Relaxed structures from a DFT study of Cl on O's site in Ta2O5 (C2/c)

They can include metastable forms and reference structures, such as a clean host or a free molecule. Learned potentials proposed many of the starting structures, and made any amorphous part.

A periodic cell (ClO49Ta20, charge +1), relaxed in r2SCAN:
70
Lattice="6.4114 -7.3006 0.0282 -7.7548 -2.4335 5.341 -5.068 -7.3006 -5.3974" pbc="T T T"
Ta -1.021 -13.268 -4.14
Cl -5.408 -7.29 -4.06
Ta -3.7 -10.885 -3.928
Ta -3.378 -5.967 -3.946
O -1.835 -14.916 -3.373
O -1.789 -10.071 -3.379
O 2.08 -11.945 -2.833
O -4.293 -9.475 -2.766
O -7.169 -9.954 -2.618
O -0.776 -12.429 -2.543
O -0.758 -7.566 -2.547
O -3.268 -11.818 -2.024
O 3.116 -9.414 -2.019
O -3.235 -6.95 -1.986
Ta -1.437 -10.866 -1.453
Ta -7.848 -8.491 -1.466
O -6.074 -12.663 -1.36
O 0.349 -10.221 -1.364
Ta -1.41 -6.1 -1.363
Ta -4.287 -13.347 -1.308
Ta 2.116 -10.949 -1.257
O -6.076 -7.78 -1.293
Ta 2.092 -6.091 -1.327
O 0.337 -5.339 -1.339
Ta -4.294 -8.444 -1.205
O -2.454 -14.243 -0.699
O -8.877 -11.842 -0.717
O -2.436 -9.366 -0.678
O 3.905 -6.953 -0.697
O -2.467 -4.55 -0.708
O -4.956 -14.875 -0.178
O -4.947 -10.006 -0.169
O 1.433 -7.565 -0.151
O -4.966 -5.142 -0.161
O 1.406 -2.639 -0.101
O -7.826 -14.364 0.13
O -1.408 -11.857 0.121
O -7.844 -9.473 0.091
O -1.481 -2.218 0.069
O -1.404 -7.033 0.204
O -10.323 -10.052 0.623
O -3.941 -12.527 0.652
O -3.93 -7.644 0.692
O 2.379 -5.184 0.693
O -3.97 -2.789 0.653
Ta -8.508 -10.965 1.217
Ta -8.45 -6.028 1.176
Ta -2.137 -3.67 1.241
O -6.75 -11.707 1.288
O -0.333 -9.267 1.341
Ta -2.101 -8.554 1.294
O -6.722 -6.813 1.322
Ta -4.977 -11.003 1.375
Ta 1.43 -8.534 1.417
Ta -4.957 -6.081 1.426
O -0.36 -4.371 1.351
O -3.155 -10.084 1.98
O -9.462 -7.631 1.959
O -3.122 -5.217 2.011
O -5.683 -9.485 2.466
O 0.749 -7.035 2.541
O -5.631 -4.604 2.535
O -8.529 -5.119 2.763
O -2.109 -7.582 2.853
O -4.623 -2.082 3.346
O -4.62 -6.969 3.364
Ta -2.809 -10.926 3.908
O -1.019 -10.238 3.951
Ta -2.777 -6.069 3.951
Ta -5.648 -3.602 4.087

A periodic cell (ClO49Ta20, charge +1), relaxed in r2SCAN:
70
Lattice="6.4114 -7.3006 0.0282 -7.7548 -2.4335 5.341 -5.068 -7.3006 -5.3974" pbc="T T T"
Ta -0.763 -13.408 -4.101
Ta -3.641 -10.991 -3.96
O -5.384 -6.78 -4.024
Ta -3.609 -6.071 -3.979
O -1.79 -14.965 -3.393
O -1.783 -10.071 -3.387
O 2.188 -11.789 -2.893
O -4.279 -9.46 -2.866
O -0.79 -12.417 -2.555
O -7.228 -10.033 -2.608
O -0.76 -7.548 -2.542
O -3.271 -11.806 -2.023
O 3.168 -9.274 -2.021
O -3.266 -6.935 -2.046
Ta -7.85 -8.519 -1.47
Ta -1.432 -10.896 -1.444
Ta 2.185 -10.757 -1.36
O 0.351 -10.189 -1.382
O -6.077 -7.868 -1.422
Ta -1.438 -6.045 -1.443
Ta -4.247 -13.371 -1.288
O -6.025 -12.627 -1.34
Ta -4.268 -8.482 -1.314
O 0.34 -5.362 -1.293
Ta 2.071 -6.175 -1.173
O -2.43 -14.247 -0.701
O -8.846 -11.829 -0.72
O -2.445 -9.356 -0.706
O -2.519 -4.506 -0.728
O 3.968 -6.949 -0.65
Cl -5.284 -5.445 -0.494
O -4.943 -14.875 -0.2
O -4.949 -9.997 -0.224
O 1.43 -7.667 -0.154
O 1.451 -2.724 -0.14
O -7.826 -14.328 0.136
O -1.471 -11.869 0.136
O -7.849 -9.474 0.101
O -1.471 -7.003 0.136
O -1.475 -2.176 0.117
O -10.349 -10.07 0.635
O -4.008 -2.846 0.632
O -3.952 -12.498 0.673
O -3.973 -7.688 0.712
O 2.45 -5.24 0.715
Ta -8.507 -10.963 1.241
Ta -8.528 -6.064 1.231
Ta -2.145 -3.702 1.231
O -6.718 -11.638 1.332
Ta -2.106 -8.509 1.258
O -0.354 -4.377 1.333
Ta -4.943 -10.909 1.356
O -0.339 -9.252 1.354
O -6.761 -6.832 1.419
Ta 1.432 -8.584 1.482
Ta -4.971 -6.282 1.697
O -3.106 -10.058 1.987
O -9.519 -7.628 1.957
O -3.163 -5.25 1.989
O -5.617 -9.416 2.504
O 0.778 -7.027 2.529
O -5.631 -4.614 2.526
O -2.106 -7.544 2.834
O -8.521 -5.104 2.801
O -4.631 -2.105 3.339
O -4.617 -6.997 3.466
Ta -2.724 -10.89 3.955
Ta -2.697 -6.046 3.987
O -0.963 -10.194 4.062
Ta -5.619 -3.659 4.123

A periodic cell (ClO49Ta20, charge -1), relaxed in r2SCAN:
70
Lattice="6.4114 -7.3006 0.0282 -7.7548 -2.4335 5.341 -5.068 -7.3006 -5.3974" pbc="T T T"
Ta -0.723 -13.338 -4.178
Ta -3.62 -10.989 -3.964
O -5.378 -6.805 -4.036
Ta -3.615 -6.065 -3.968
O -1.785 -14.943 -3.4
O -1.777 -10.056 -3.404
O 2.166 -11.802 -2.873
O -4.284 -9.452 -2.871
O -0.787 -12.411 -2.567
O -7.199 -9.998 -2.603
O -0.747 -7.54 -2.554
O -3.274 -11.789 -2.024
O 3.154 -9.285 -2.032
O -3.269 -6.933 -2.038
Ta -1.429 -10.916 -1.464
Ta -7.846 -8.49 -1.498
Ta -1.444 -6.028 -1.462
O -6.036 -12.654 -1.358
O 0.354 -10.176 -1.392
O -6.068 -7.85 -1.408
Ta -4.295 -13.337 -1.261
Ta 2.18 -10.757 -1.336
Ta -4.269 -8.49 -1.31
O 0.32 -5.326 -1.291
Ta 2.058 -6.121 -1.224
O -2.5 -4.489 -0.753
O -2.414 -14.237 -0.7
O -8.85 -11.795 -0.731
O -2.437 -9.352 -0.728
O 3.966 -6.96 -0.668
Cl -5.275 -5.412 -0.413
O -4.935 -14.883 -0.192
O -4.951 -10.002 -0.239
O 1.432 -7.615 -0.145
O 1.451 -2.698 -0.135
O -7.808 -14.319 0.117
O -1.483 -11.843 0.129
O -7.852 -9.452 0.091
O -1.466 -7.008 0.113
O -1.45 -2.166 0.087
O -10.354 -10.067 0.64
O -3.985 -2.806 0.619
O -3.969 -12.5 0.666
O -3.958 -7.707 0.706
O 2.429 -5.24 0.737
Ta -8.507 -10.94 1.214
Ta -2.066 -8.531 1.225
Ta -8.479 -6.094 1.209
Ta -2.109 -3.668 1.223
O -6.728 -11.642 1.296
Ta -4.953 -10.919 1.348
O -0.311 -9.25 1.344
O -0.335 -4.372 1.321
Ta 1.469 -8.516 1.476
O -6.774 -6.821 1.458
Ta -4.885 -6.322 1.761
O -3.123 -5.196 1.894
O -3.102 -10.059 1.958
O -9.532 -7.643 1.953
O -5.615 -9.447 2.484
O 0.771 -7.029 2.551
O -5.61 -4.64 2.562
O -2.116 -7.541 2.784
O -8.529 -5.089 2.776
O -4.621 -2.098 3.342
O -4.582 -7.018 3.635
Ta -2.73 -10.887 3.915
Ta -2.8 -6.022 3.874
O -0.97 -10.174 4.03
Ta -5.63 -3.638 4.108

A periodic cell (ClO49Ta20, atomic moments summing to 0.8 μB), relaxed in r2SCAN:
70
Lattice="6.4114 -7.3006 0.0282 -7.7548 -2.4335 5.341 -5.068 -7.3006 -5.3974" pbc="T T T"
Ta -0.757 -13.397 -4.125
Ta -3.637 -10.991 -3.96
O -5.388 -6.796 -4.023
Ta -3.614 -6.075 -3.972
O -1.785 -14.959 -3.394
O -1.783 -10.066 -3.393
O 2.165 -11.802 -2.885
O -4.284 -9.461 -2.868
O -0.797 -12.415 -2.564
O -7.22 -10.029 -2.604
O -0.752 -7.545 -2.544
O -3.277 -11.805 -2.023
O 3.161 -9.286 -2.022
O -3.272 -6.941 -2.04
Ta -7.851 -8.521 -1.48
Ta -1.439 -6.038 -1.456
Ta -1.435 -10.903 -1.447
Ta 2.177 -10.762 -1.354
O 0.348 -10.18 -1.387
O -6.078 -7.872 -1.418
Ta -4.256 -13.369 -1.275
O -6.023 -12.635 -1.34
Ta -4.271 -8.492 -1.308
O 0.331 -5.342 -1.286
Ta 2.075 -6.127 -1.203
O -2.432 -14.25 -0.705
O -8.842 -11.82 -0.718
O -2.444 -9.354 -0.715
O 3.975 -6.948 -0.654
O -2.517 -4.505 -0.735
Cl -5.282 -5.43 -0.456
O -4.943 -14.884 -0.195
O -4.951 -10.001 -0.225
O 1.446 -7.628 -0.145
O 1.451 -2.719 -0.136
O -7.805 -14.322 0.141
O -1.487 -11.857 0.131
O -7.854 -9.468 0.101
O -1.471 -7.006 0.127
O -1.478 -2.179 0.111
O -10.351 -10.075 0.639
O -4.005 -2.835 0.63
O -3.968 -12.502 0.672
O -3.961 -7.704 0.717
O 2.449 -5.236 0.723
Ta -8.508 -10.96 1.234
Ta -2.094 -8.511 1.249
Ta -8.523 -6.079 1.225
Ta -2.144 -3.708 1.232
O -6.722 -11.639 1.318
O -0.33 -9.25 1.342
O -0.351 -4.376 1.331
Ta -4.946 -10.912 1.36
O -6.798 -6.844 1.425
Ta 1.442 -8.561 1.468
Ta -4.973 -6.322 1.722
O -3.104 -10.056 1.982
O -9.545 -7.642 1.96
O -3.135 -5.242 1.988
O -5.615 -9.433 2.502
O 0.778 -7.03 2.538
O -5.628 -4.641 2.551
O -2.092 -7.545 2.825
O -8.524 -5.097 2.795
O -4.629 -2.105 3.334
O -4.564 -6.996 3.538
Ta -2.727 -10.895 3.944
Ta -2.717 -6.045 3.969
O -0.964 -10.196 4.056
Ta -5.621 -3.656 4.116

A periodic cell (ClO49Ta20, charge +1), relaxed in r2SCAN:
70
Lattice="6.4114 -7.3006 0.0282 -7.7548 -2.4335 5.341 -5.068 -7.3006 -5.3974" pbc="T T T"
Ta -3.625 -5.96 -4.156
Ta -0.748 -13.385 -4.108
O -5.367 -6.742 -4.104
Ta -3.619 -10.969 -4
O -1.763 -14.934 -3.393
O -1.816 -10.023 -3.357
O 2.15 -11.792 -2.904
O -4.368 -9.556 -2.819
O -7.187 -10.009 -2.571
O -0.731 -12.404 -2.548
O -0.77 -7.482 -2.535
O -3.237 -11.803 -2.045
O 3.146 -9.403 -1.916
Cl -3.485 -6.88 -1.868
Ta -7.891 -8.493 -1.477
Ta -4.282 -13.303 -1.366
O -6.065 -12.615 -1.424
Ta -1.41 -10.915 -1.439
Ta -1.238 -5.956 -1.371
O 0.357 -10.212 -1.302
O -6.105 -7.864 -1.309
Ta 2.225 -6.097 -1.26
O 0.485 -5.242 -1.294
Ta 2.108 -10.988 -1.225
Ta -4.503 -8.9 -1.106
O -2.484 -14.247 -0.708
O -8.863 -11.8 -0.717
O -2.532 -9.44 -0.665
O 4.001 -6.945 -0.673
O -2.405 -4.489 -0.715
O -5.04 -14.85 -0.379
O 1.461 -7.568 -0.174
O -4.947 -5.174 -0.175
O -5.161 -10.318 -0.133
O 1.451 -2.666 -0.139
O -7.842 -14.309 0.092
O -1.448 -11.9 0.12
O -7.878 -9.464 0.103
O -1.426 -7.024 0.12
O -1.415 -2.146 0.15
O -10.38 -10.008 0.625
O -3.976 -12.567 0.674
O -4.027 -7.759 0.697
O 2.502 -5.198 0.695
O -3.945 -2.782 0.658
Ta -8.555 -10.914 1.247
Ta -2.135 -8.543 1.25
Ta -8.519 -6.098 1.205
O -0.34 -9.227 1.319
O -6.745 -6.815 1.308
O -0.326 -4.386 1.303
Ta -2.103 -3.658 1.253
O -6.811 -11.708 1.433
Ta 1.434 -8.531 1.401
Ta -4.965 -6.147 1.417
Ta -5.011 -11.137 1.579
O -3.14 -10.109 1.997
O -9.533 -7.642 1.963
O -3.128 -5.215 1.96
O -5.625 -9.479 2.503
O 0.804 -6.983 2.477
O -5.637 -4.617 2.509
O -2.118 -7.555 2.798
O -8.516 -5.141 2.787
O -4.59 -6.948 3.334
O -4.633 -2.073 3.316
Ta -2.711 -10.933 3.94
Ta -2.762 -6.039 3.928
O -0.969 -10.2 4.017
Ta -5.608 -3.639 4.061

A periodic cell (ClO119Ta48, charge +1), relaxed in r2SCAN:
168
Lattice="-12.8228 0 -0.0563 -3.7247 7.3006 -10.7666 -3.7247 -7.3006 -10.7666" pbc="T T T"
O -17.781 -0.308 -20.895
Cl -7.797 0.019 -20.182
O -10.635 -0.308 -19.526
O -13.115 0.284 -19.005
O -15.969 -0.247 -18.727
O -12.084 -2.072 -18.176
O -18.441 0.361 -18.166
Ta -10.237 -1.183 -17.585
Ta -16.614 1.213 -17.545
O -14.858 1.966 -17.502
Ta -6.662 -1.174 -17.36
O -8.456 -0.5 -17.421
Ta -13.09 1.25 -17.439
O -11.255 0.371 -16.855
O -17.663 2.774 -16.894
O -17.649 -2.073 -16.845
O -7.339 -2.69 -16.262
O -13.769 -0.253 -16.326
O -7.353 2.161 -16.3
O -10.253 -2.157 -16.027
O -16.61 0.274 -15.983
O -10.242 2.734 -16.021
O -12.756 -2.76 -15.484
O -12.75 2.109 -15.49
O -6.319 -0.338 -15.435
Ta -10.923 -3.654 -14.9
Ta -17.317 -1.25 -14.895
Ta -10.907 1.23 -14.911
Ta -17.322 3.634 -14.947
O -9.146 -4.362 -14.808
O -15.539 -1.944 -14.815
Ta -13.773 -1.212 -14.757
O -9.137 0.511 -14.809
O -15.547 2.939 -14.846
Ta -13.77 3.647 -14.753
Ta -7.37 -3.667 -14.709
Ta -7.36 1.212 -14.716
O -11.928 -0.322 -14.174
O -11.935 4.541 -14.171
O -5.515 -2.788 -14.108
O -5.516 2.091 -14.143
O -14.449 -4.567 -13.633
O -8.024 -2.155 -13.596
O -14.437 0.289 -13.636
O -8.031 2.712 -13.613
O -14.438 5.144 -13.627
O -17.34 -5.14 -13.354
O -17.353 4.612 -13.394
O -10.918 -2.671 -13.338
O -17.324 -0.271 -13.336
O -10.919 2.184 -13.337
O -7.029 -4.526 -12.76
O -13.42 -2.057 -12.8
O -7.008 0.359 -12.775
O -13.428 2.799 -12.804
O -7.041 5.227 -12.808
Ta -11.564 -1.135 -12.259
Ta -11.6 -6.051 -12.214
O -9.832 -5.334 -12.15
Ta -5.174 -3.636 -12.185
Ta -5.168 1.254 -12.193
O -16.22 1.968 -12.157
Ta -11.593 3.689 -12.218
Ta -5.208 6.122 -12.235
Ta -8.075 -6.087 -12.109
Ta -14.431 -3.582 -12.079
O -16.229 -2.925 -12.14
O -9.793 -0.453 -12.143
Ta -14.445 1.258 -12.066
O -9.814 4.393 -12.137
Ta -14.455 6.12 -12.069
Ta -8.019 -1.176 -12.038
Ta -8.043 3.681 -12.042
O -12.606 -4.485 -11.476
O -12.6 0.372 -11.491
O -6.21 2.778 -11.461
O -12.606 5.23 -11.478
O -6.194 -2.094 -11.442
O -15.095 -5.119 -10.955
O -15.114 -0.252 -10.956
O -8.721 -2.662 -10.915
O -8.716 2.181 -10.925
O -15.128 4.654 -10.911
O -8.722 7.053 -10.928
O -11.556 -2.095 -10.659
O -5.217 5.098 -10.701
O -11.576 -7.015 -10.648
O -5.151 -4.627 -10.607
O -5.176 0.288 -10.619
O -11.591 2.722 -10.65
O -7.772 -5.173 -10.098
O -14.093 -2.755 -10.119
O -7.686 -0.325 -10.089
O -14.1 2.109 -10.119
O -7.701 4.538 -10.101
Ta -12.213 -3.552 -9.578
Ta -6.106 -5.962 -9.531
Ta -5.844 -1.204 -9.507
Ta -12.262 1.223 -9.533
Ta -5.854 3.639 -9.522
Ta -12.252 6.073 -9.53
Ta -14.861 -5.961 -9.356
O -10.484 -4.346 -9.444
O -4.073 -1.927 -9.415
Ta -15.126 -1.204 -9.38
O -10.486 0.509 -9.445
Ta -8.713 1.22 -9.354
O -4.073 2.949 -9.415
Ta -15.118 3.647 -9.363
O -10.484 5.359 -9.444
Ta -8.716 6.075 -9.358
Ta -8.755 -3.553 -9.31
O -13.196 -5.172 -8.79
O -6.875 -2.756 -8.768
O -13.283 -0.324 -8.798
O -6.868 2.108 -8.767
O -13.266 4.538 -8.787
O -2.994 -4.627 -8.225
O -9.412 -2.096 -8.227
O -2.97 0.288 -8.212
O -9.376 2.721 -8.237
O -2.926 5.1 -8.13
O -12.247 -2.661 -7.973
O -12.253 2.18 -7.961
O -5.839 4.653 -7.978
O -5.872 -5.119 -7.933
O -5.855 -0.252 -7.931
O -8.361 -4.485 -7.411
O -14.774 -2.095 -7.446
O -8.368 0.373 -7.396
O -14.757 2.779 -7.427
Ta -6.535 -3.582 -6.808
Ta -12.948 -1.175 -6.85
Ta -6.523 1.256 -6.818
Ta -12.924 3.681 -6.844
O -4.738 -2.925 -6.747
O -11.173 -0.453 -6.744
O -4.747 1.967 -6.729
Ta -9.375 3.69 -6.669
O -11.153 4.393 -6.75
Ta -2.969 -3.636 -6.647
Ta -9.403 -1.136 -6.628
Ta -2.975 1.256 -6.639
O -7.546 -2.057 -6.087
O -13.959 0.359 -6.112
O -7.539 2.799 -6.083
O -10.049 -2.672 -5.55
O -3.644 -0.271 -5.553
O -10.048 2.185 -5.55
O -12.943 -2.155 -5.293
O -12.938 2.713 -5.273
O -6.531 0.289 -5.249
O -2.629 -2.788 -4.724
O -9.04 -0.322 -4.714
O -2.629 2.091 -4.689
Ta -13.608 1.21 -4.17
O -5.427 -1.944 -4.072
Ta -7.193 -1.214 -4.13
O -11.83 0.511 -4.079
Ta -3.648 -1.248 -3.994
Ta -10.061 1.23 -3.977
O -1.826 -0.338 -3.399
O -8.218 2.109 -3.398
O -4.356 0.274 -2.905
O -7.199 -0.254 -2.561
O -9.712 0.371 -2.033
O -12.511 -0.502 -1.467
O -2.525 0.36 -0.723

A periodic cell (ClO49Ta20, charge +1), relaxed in HSE06:
70
Lattice="6.4114 -7.3006 0.0282 -7.7548 -2.4335 5.341 -5.068 -7.3006 -5.3974" pbc="T T T"
Ta -1.038 -13.264 -4.144
Cl -5.407 -7.292 -4.06
Ta -3.702 -10.871 -3.92
Ta -3.36 -5.963 -3.939
O -1.837 -14.91 -3.367
O -1.788 -10.063 -3.373
O 2.101 -11.955 -2.817
O -4.283 -9.477 -2.751
O -0.791 -12.421 -2.563
O -7.187 -9.948 -2.635
O -0.77 -7.558 -2.566
O -3.27 -11.824 -2.031
O 3.117 -9.42 -2.026
O -3.232 -6.957 -1.989
Ta -1.441 -10.867 -1.46
Ta -7.85 -8.496 -1.471
O -6.075 -12.698 -1.357
O 0.349 -10.255 -1.366
Ta -1.415 -6.109 -1.365
Ta -4.282 -13.351 -1.305
Ta 2.12 -10.955 -1.256
O -6.076 -7.812 -1.297
Ta 2.096 -6.1 -1.327
O 0.337 -5.374 -1.339
Ta -4.292 -8.447 -1.207
O -2.452 -14.249 -0.692
O -8.875 -11.851 -0.71
O -2.435 -9.372 -0.672
O 3.9 -6.961 -0.692
O -2.464 -4.558 -0.7
O -4.941 -14.869 -0.158
O -4.932 -9.998 -0.152
O 1.444 -7.558 -0.131
O -4.95 -5.135 -0.144
O 1.422 -2.634 -0.083
O -7.847 -14.375 0.114
O -1.42 -11.859 0.102
O -7.857 -9.479 0.072
O -1.494 -2.222 0.054
O -1.417 -7.04 0.188
O -3.942 -12.518 0.645
O -10.321 -10.046 0.617
O -3.972 -2.782 0.643
O -3.931 -7.637 0.683
O 2.372 -5.174 0.686
Ta -8.512 -10.957 1.212
Ta -8.449 -6.016 1.168
Ta -2.142 -3.661 1.238
O -6.75 -11.673 1.286
O -0.333 -9.234 1.344
Ta -2.104 -8.551 1.291
O -6.72 -6.777 1.321
Ta -4.973 -10.997 1.376
Ta 1.434 -8.528 1.421
Ta -4.953 -6.073 1.43
O -0.363 -4.335 1.352
O -3.154 -10.077 1.989
O -9.455 -7.619 1.965
O -3.12 -5.209 2.018
O -5.671 -9.491 2.481
O 0.761 -7.042 2.561
O -5.615 -4.61 2.555
O -8.541 -5.109 2.744
O -2.123 -7.577 2.835
O -4.625 -2.09 3.341
O -4.622 -6.978 3.357
Ta -2.81 -10.93 3.909
O -1.018 -10.27 3.957
Ta -2.78 -6.077 3.951
Ta -5.646 -3.607 4.092

A periodic cell (ClO49Ta20, net moment 1 μB), relaxed in HSE06:
70
Lattice="6.4114 -7.3006 0.0282 -7.7548 -2.4335 5.341 -5.068 -7.3006 -5.3974" pbc="T T T"
Ta -1.006 -13.264 -4.141
Cl -5.431 -7.333 -4.078
Ta -3.692 -10.889 -3.911
Ta -3.452 -5.988 -3.949
O -1.847 -14.902 -3.366
O -1.79 -10.076 -3.372
O 2.134 -11.888 -2.807
O -4.28 -9.489 -2.745
O -0.765 -12.426 -2.556
O -7.179 -9.942 -2.64
O -0.771 -7.561 -2.566
O -3.268 -11.842 -2.028
O 3.122 -9.385 -2.018
O -3.249 -6.958 -1.999
Ta -7.851 -8.501 -1.468
O -6.072 -12.69 -1.357
Ta -1.443 -10.887 -1.439
O 0.331 -10.24 -1.353
Ta -1.424 -6.088 -1.402
Ta -4.289 -13.374 -1.29
O -6.072 -7.809 -1.301
Ta 2.102 -6.098 -1.319
O 0.338 -5.375 -1.336
Ta 2.113 -10.945 -1.25
Ta -4.293 -8.448 -1.2
O -2.449 -14.254 -0.69
O -8.859 -11.864 -0.72
O -2.436 -9.374 -0.674
O 3.905 -6.954 -0.694
O -2.471 -4.559 -0.684
O -4.951 -14.893 -0.198
O -4.929 -9.995 -0.143
O 1.446 -7.561 -0.134
O -4.959 -5.121 -0.133
O 1.423 -2.652 -0.078
O -1.493 -2.232 0.038
O -7.841 -14.373 0.109
O -1.446 -11.879 0.107
O -7.836 -9.479 0.069
O -1.428 -7.038 0.155
O -10.271 -10.098 0.586
O -3.954 -12.526 0.653
O -3.934 -7.63 0.68
O 2.385 -5.188 0.694
O -3.965 -2.769 0.67
Ta -8.536 -10.96 1.212
Ta -8.48 -6.064 1.197
Ta -2.143 -3.662 1.231
O -6.746 -11.668 1.273
O -0.333 -9.225 1.346
Ta -2.103 -8.538 1.273
O -6.722 -6.777 1.323
Ta -4.98 -11.004 1.384
Ta 1.44 -8.523 1.427
Ta -4.964 -6.062 1.439
O -0.362 -4.336 1.356
O -3.145 -10.065 1.985
O -9.467 -7.602 1.988
O -3.11 -5.211 2.018
O -5.671 -9.484 2.484
O 0.755 -7.033 2.553
O -5.601 -4.617 2.572
O -8.526 -5.096 2.745
O -2.117 -7.57 2.823
O -4.62 -2.087 3.343
O -4.618 -6.982 3.36
Ta -2.812 -10.929 3.896
Ta -2.774 -6.071 3.941
O -1.01 -10.263 3.957
Ta -5.647 -3.596 4.119

A periodic cell (ClO49Ta20, charge +1), relaxed in DD-RSH-CAM:
70
Lattice="6.4114 -7.3006 0.0282 -7.7548 -2.4335 5.341 -5.068 -7.3006 -5.3974" pbc="T T T"
Ta -1.046 -13.266 -4.15
Cl -5.408 -7.278 -4.059
Ta -3.699 -10.866 -3.912
Ta -3.354 -5.965 -3.933
O -1.844 -14.902 -3.359
O -1.785 -10.053 -3.365
O 2.122 -11.965 -2.8
O -7.205 -9.937 -2.653
O -4.268 -9.48 -2.739
O -0.806 -12.412 -2.583
O -0.784 -7.547 -2.586
O -3.273 -11.832 -2.038
O 3.117 -9.427 -2.031
O -3.227 -6.963 -1.991
Ta -1.444 -10.871 -1.468
Ta -7.855 -8.499 -1.477
O -6.076 -12.732 -1.355
O 0.349 -10.288 -1.369
Ta -1.418 -6.113 -1.366
Ta -4.28 -13.356 -1.296
Ta 2.125 -10.959 -1.251
O -6.077 -7.843 -1.298
Ta 2.1 -6.105 -1.323
O 0.338 -5.408 -1.34
Ta -4.291 -8.448 -1.202
O -2.451 -14.256 -0.685
O -8.872 -11.86 -0.703
O -2.434 -9.38 -0.668
O 3.895 -6.968 -0.689
O -2.462 -4.564 -0.693
O -4.926 -14.86 -0.138
O -4.915 -9.987 -0.134
O 1.457 -7.547 -0.109
O -4.933 -5.124 -0.126
O 1.439 -2.624 -0.064
O -1.507 -2.226 0.04
O -7.868 -14.387 0.096
O -1.436 -11.868 0.083
O -7.87 -9.487 0.054
O -1.429 -7.05 0.173
O -3.943 -12.508 0.636
O -10.315 -10.04 0.61
O -3.974 -2.773 0.635
O -3.932 -7.628 0.674
O 2.376 -5.169 0.684
Ta -8.512 -10.954 1.204
Ta -8.453 -6.009 1.161
Ta -2.148 -3.655 1.231
O -6.745 -11.641 1.284
O -0.337 -9.204 1.346
Ta -2.111 -8.547 1.283
O -6.719 -6.74 1.319
Ta -4.966 -10.991 1.383
Ta 1.434 -8.525 1.429
Ta -4.946 -6.067 1.437
O -0.364 -4.3 1.353
O -3.152 -10.069 1.998
O -9.461 -7.615 1.968
O -3.119 -5.2 2.026
O -5.658 -9.5 2.496
O 0.773 -7.051 2.581
O -5.599 -4.618 2.572
O -8.557 -5.098 2.725
O -2.14 -7.568 2.816
O -4.625 -6.987 3.348
O -4.627 -2.098 3.336
Ta -2.812 -10.933 3.905
Ta -2.784 -6.083 3.944
O -1.015 -10.302 3.958
Ta -5.641 -3.612 4.098

A periodic cell (ClO49Ta20, net moment 1 μB), relaxed in DD-RSH-CAM:
70
Lattice="6.4114 -7.3006 0.0282 -7.7548 -2.4335 5.341 -5.068 -7.3006 -5.3974" pbc="T T T"
Ta -1.022 -13.264 -4.147
Cl -5.436 -7.331 -4.079
Ta -3.689 -10.881 -3.904
Ta -3.442 -5.99 -3.945
O -1.854 -14.894 -3.358
O -1.788 -10.068 -3.363
O 2.153 -11.893 -2.782
O -7.196 -9.932 -2.656
O -4.266 -9.491 -2.734
O -0.784 -12.417 -2.577
O -0.785 -7.552 -2.586
O -3.27 -11.848 -2.036
O 3.123 -9.389 -2.025
O -3.247 -6.964 -1.999
Ta -7.855 -8.505 -1.472
O -6.074 -12.724 -1.356
Ta -1.447 -10.891 -1.444
O 0.329 -10.273 -1.353
Ta -1.429 -6.091 -1.408
Ta -4.286 -13.381 -1.282
O -6.073 -7.84 -1.303
Ta 2.103 -6.105 -1.317
O 0.337 -5.409 -1.336
Ta 2.119 -10.947 -1.245
Ta -4.291 -8.451 -1.199
O -2.446 -14.26 -0.683
O -8.855 -11.877 -0.714
O -2.438 -9.381 -0.668
O 3.898 -6.961 -0.691
O -2.468 -4.563 -0.673
O -4.932 -14.884 -0.185
O -4.913 -9.984 -0.127
O 1.459 -7.552 -0.115
O -4.942 -5.11 -0.115
O 1.439 -2.648 -0.063
O -1.506 -2.235 0.026
O -7.862 -14.388 0.094
O -1.461 -11.887 0.089
O -7.847 -9.488 0.051
O -1.442 -7.046 0.138
O -3.953 -12.515 0.645
O -10.26 -10.106 0.572
O -3.936 -7.622 0.67
O 2.383 -5.181 0.688
O -3.964 -2.758 0.664
Ta -8.538 -10.956 1.204
Ta -8.485 -6.058 1.194
Ta -2.147 -3.654 1.226
O -6.742 -11.635 1.272
O -0.336 -9.194 1.347
Ta -2.108 -8.533 1.264
O -6.721 -6.74 1.323
Ta -4.974 -10.996 1.389
Ta 1.44 -8.519 1.434
Ta -4.958 -6.057 1.444
O -0.363 -4.3 1.358
O -3.143 -10.055 1.995
O -9.46 -7.588 2
O -3.109 -5.201 2.026
O -5.659 -9.492 2.498
O 0.768 -7.041 2.57
O -5.584 -4.627 2.589
O -8.541 -5.082 2.728
O -2.133 -7.562 2.804
O -4.621 -2.096 3.336
O -4.62 -6.992 3.351
Ta -2.813 -10.931 3.894
Ta -2.777 -6.08 3.936
O -1.006 -10.295 3.96
Ta -5.641 -3.603 4.125
